Relaxed point defects in W (Im-3m)

Each is one defect in a periodic cell, named by the atoms that it adds and removes. Nearby atoms may have rearranged, and its site needn't be the most stable one. Unless it was free, the lattice is the bulk crystal's, which may come from another functional.

Ta in place of one W atom (TaW53), relaxed in r2SCAN:
54
Lattice="0 0 -9.5066 0 9.5066 0 9.5066 0 0" pbc="T T T"
W 1.595 1.595 -7.912
W 4.753 1.585 -7.922
W 7.912 1.595 -7.912
W 1.585 4.753 -7.922
W 4.753 4.753 -7.923
W 7.922 4.753 -7.922
W 1.595 7.912 -7.912
W 4.753 7.922 -7.922
W 7.912 7.912 -7.912
W 0 0 -6.336
W 3.171 0 -6.336
W 6.336 0 -6.336
W 0 3.171 -6.336
W 3.168 3.168 -6.339
W 6.339 3.168 -6.339
W 0 6.336 -6.336
W 3.168 6.339 -6.339
W 6.339 6.339 -6.339
W 1.585 1.585 -4.753
W 4.753 1.583 -4.753
W 7.922 1.585 -4.753
W 1.583 4.753 -4.753
W 4.753 4.753 -4.753
W 7.923 4.753 -4.753
W 1.585 7.922 -4.753
W 4.753 7.923 -4.753
W 7.922 7.922 -4.753
W 0 0 -3.171
W 3.171 0 -3.171
W 6.336 0 -3.171
W 0 3.171 -3.171
W 3.168 3.168 -3.168
W 6.339 3.168 -3.168
W 0 6.336 -3.171
W 3.168 6.339 -3.168
W 6.339 6.339 -3.168
W 1.595 1.595 -1.595
W 4.753 1.585 -1.585
W 7.912 1.595 -1.595
W 1.585 4.753 -1.585
W 4.753 4.753 -1.583
W 7.922 4.753 -1.585
W 1.595 7.912 -1.595
W 4.753 7.922 -1.585
W 7.912 7.912 -1.595
Ta 0 0 0
W 3.171 0 0
W 6.336 0 0
W 0 3.171 0
W 3.171 3.171 0
W 6.336 3.171 0
W 0 6.336 0
W 3.171 6.336 0
W 6.336 6.336 0
